Relaxed structures from a DFT study of Au on Si's site next to N on Si's site in Si (Fd-3m)

They can include metastable forms, forms that only their symmetry keeps from distorting, and reference structures, such as a clean host or a free molecule. Many lattices were held, and may come from another functional. Learned potentials proposed many of the starting structures, and made any amorphous part.

A supercell with the defect (1 Au, 1 N and 214 Si atoms, charge -1, net moment 1 μB), relaxed in HSE06:
216
Lattice="16.3327 0 0 0 0 16.3327 0 -16.3327 0" pbc="T T T"
Si 0.678 -15.659 0.668
Si 6.115 -15.658 0.676
Si 11.57 -15.654 0.667
Si 3.395 -12.938 0.682
Si 8.844 -12.931 0.677
Si 14.291 -12.932 0.668
Si 0.675 -10.222 0.695
Si 6.122 -10.21 0.684
Si 11.57 -10.206 0.678
Si 3.398 -7.488 0.686
Si 8.845 -7.485 0.685
Si 14.296 -7.481 0.684
Si 0.68 -4.761 0.676
Si 6.123 -4.762 0.683
Si 11.565 -4.761 0.699
Si 3.397 -2.044 0.674
Si 8.855 -2.039 0.69
Si 14.297 -2.041 0.672
Si 4.758 -14.3 2.047
Si 10.204 -14.294 2.035
Si 15.651 -14.29 2.031
Si 7.484 -11.571 2.043
Si 12.932 -11.565 2.037
Si 4.761 -8.848 2.047
Si 10.21 -8.845 2.045
Si 2.039 -6.119 2.046
Si 7.484 -6.124 2.046
Si 4.757 -3.4 2.044
Si 15.656 -3.398 2.042
Si 2.038 -0.683 2.04
Si 12.933 -0.677 2.03
Si 2.037 -11.583 2.057
Si 15.657 -8.825 2.062
Si 12.942 -6.118 2.055
Si 10.217 -3.396 2.055
Si 7.46 -0.685 2.054
Si 3.392 -15.66 3.415
Si 8.832 -15.651 3.399
Si 14.282 -15.64 3.386
Si 0.673 -12.945 3.419
Si 6.118 -12.93 3.404
Si 11.562 -12.924 3.395
Si 3.396 -10.208 3.411
Si 8.843 -10.205 3.405
Si 14.291 -10.196 3.403
Si 6.121 -7.486 3.409
Si 11.572 -7.479 3.408
Si 0.678 -7.44 3.447
Si 3.401 -4.762 3.406
Si 8.854 -4.759 3.401
Si 14.304 -4.751 3.42
Si 0.676 -2.036 3.409
Si 6.081 -2.038 3.44
Si 11.586 -2.034 3.412
Si 2.032 -14.313 4.786
Si 7.468 -14.296 4.769
Si 12.925 -14.281 4.753
Si 4.756 -11.574 4.772
Si 10.204 -11.564 4.765
Si 15.651 -11.557 4.763
Si 2.042 -8.833 4.773
Si 7.483 -8.846 4.771
Si 12.939 -8.828 4.774
Si 4.762 -6.12 4.769
Si 10.213 -6.118 4.772
Si 15.672 -6.042 4.847
Si 2.042 -3.4 4.768
Si 7.495 -3.397 4.751
Si 12.952 -3.392 4.785
Si 4.686 -0.692 4.837
Si 10.204 -0.674 4.754
Si 15.635 -0.662 4.751
Si 0.66 -15.676 6.149
Si 6.101 -15.661 6.135
Si 11.554 -15.637 6.109
Si 3.391 -12.942 6.132
Si 8.834 -12.926 6.124
Si 14.282 -12.915 6.112
Si 0.68 -10.197 6.13
Si 6.113 -10.204 6.13
Si 11.569 -10.196 6.126
Si 3.388 -7.461 6.14
Si 8.846 -7.479 6.129
Si 14.305 -7.457 6.141
Si 6.142 -4.752 6.103
Si 11.583 -4.754 6.132
Si 8.851 -2.037 6.12
Si 14.312 -2.016 6.148
Si 0.704 -4.636 6.246
Si 3.289 -2.06 6.235
Si 4.685 -14.363 7.498
Si 10.205 -14.282 7.48
Si 15.634 -14.279 7.467
Si 2.038 -11.568 7.487
Si 7.46 -11.582 7.489
Si 12.934 -11.557 7.482
Si 4.756 -8.833 7.492
Si 10.222 -8.825 7.491
Si 15.668 -8.821 7.5
Si 2.071 -6.067 7.533
Si 7.481 -6.118 7.487
Si 13.002 -6.046 7.503
Si 4.79 -3.403 7.466
Si 10.211 -3.397 7.485
Si 7.489 -0.679 7.485
Si 12.914 -0.659 7.465
Si 15.811 -3.079 7.653
Si 1.722 -0.847 7.652
N 0.356 -1.72 8.522
Si 14.311 -15.675 8.823
Si 8.851 -15.646 8.843
Si 6.082 -12.968 8.843
Si 0.675 -12.936 8.84
Si 11.588 -12.939 8.838
Si 3.398 -10.203 8.848
Si 8.854 -10.216 8.843
Si 14.297 -10.198 8.847
Si 11.608 -7.447 8.845
Si 8.849 -4.76 8.846
Si 3.488 -4.723 8.848
Si 6.13 -2.035 8.842
Si 11.575 -2.035 8.839
Si 3.289 -15.762 8.865
Si 6.133 -7.49 8.855
Si 0.686 -7.447 8.867
Si 14.399 -4.649 8.871
Si 15.811 -0.849 9.884
Si 2.042 -14.295 10.205
Si 7.494 -14.279 10.202
Si 12.951 -14.312 10.198
Si 4.758 -11.572 10.205
Si 10.217 -11.582 10.202
Si 15.656 -11.569 10.203
Si 7.497 -8.856 10.208
Si 12.912 -8.862 10.208
Si 2.041 -8.835 10.211
Si 4.778 -6.122 10.213
Si 10.213 -6.122 10.206
Si 15.615 -6.137 10.241
Si 7.486 -3.402 10.208
Si 12.93 -3.402 10.207
Si 4.79 -0.659 10.209
Si 10.21 -0.681 10.202
Au 2.07 -3.519 10.328
Si 0.704 -15.773 11.441
Si 14.399 -2.066 11.454
Si 3.489 -2.039 11.527
Si 11.583 -15.66 11.559
Si 6.142 -15.63 11.556
Si 3.4 -12.933 11.566
Si 8.855 -12.93 11.563
Si 14.304 -12.948 11.557
Si 0.68 -10.204 11.567
Si 6.124 -10.211 11.567
Si 11.566 -10.226 11.566
Si 3.396 -7.469 11.575
Si 8.859 -7.493 11.568
Si 14.257 -7.508 11.562
Si 0.586 -4.817 11.619
Si 6.141 -4.772 11.579
Si 11.571 -4.764 11.569
Si 8.848 -2.041 11.566
Si 15.672 -14.374 12.847
Si 4.762 -14.296 12.925
Si 10.215 -14.3 12.924
Si 2.039 -11.574 12.925
Si 7.487 -11.575 12.928
Si 12.941 -11.583 12.923
Si 10.214 -8.857 12.931
Si 4.757 -8.844 12.926
Si 15.648 -8.842 12.927
Si 2.007 -6.133 12.938
Si 7.502 -6.13 12.935
Si 12.924 -6.129 12.934
Si 4.778 -3.405 12.927
Si 10.213 -3.401 12.927
Si 15.616 -3.437 12.94
Si 2.071 -0.728 12.873
Si 7.481 -0.681 12.922
Si 13.002 -0.696 12.851
Si 0.678 -12.975 14.246
Si 3.39 -15.668 14.267
Si 8.847 -15.657 14.284
Si 14.305 -15.668 14.262
Si 6.122 -12.937 14.29
Si 11.572 -12.935 14.285
Si 3.398 -10.213 14.294
Si 8.846 -10.212 14.291
Si 14.296 -10.214 14.284
Si 0.684 -7.504 14.308
Si 6.125 -7.486 14.292
Si 11.57 -7.49 14.294
Si 3.397 -4.77 14.274
Si 8.858 -4.763 14.298
Si 14.258 -4.757 14.313
Si 0.686 -2.062 14.251
Si 6.135 -2.051 14.296
Si 11.607 -2.04 14.252
Si 2.042 -14.301 15.639
Si 12.94 -14.302 15.633
Si 10.21 -11.573 15.649
Si 15.658 -11.59 15.63
Si 15.649 -6.122 15.648
Si 2.042 -3.406 15.639
Si 4.757 -0.686 15.639
Si 10.222 -0.686 15.63
Si 15.667 -0.696 15.626
Si 7.485 -14.298 15.651
Si 4.761 -11.575 15.655
Si 2.036 -8.865 15.67
Si 7.485 -8.849 15.654
Si 12.938 -8.85 15.652
Si 4.757 -6.122 15.65
Si 10.214 -6.127 15.661
Si 7.497 -3.403 15.663
Si 12.912 -3.403 15.668
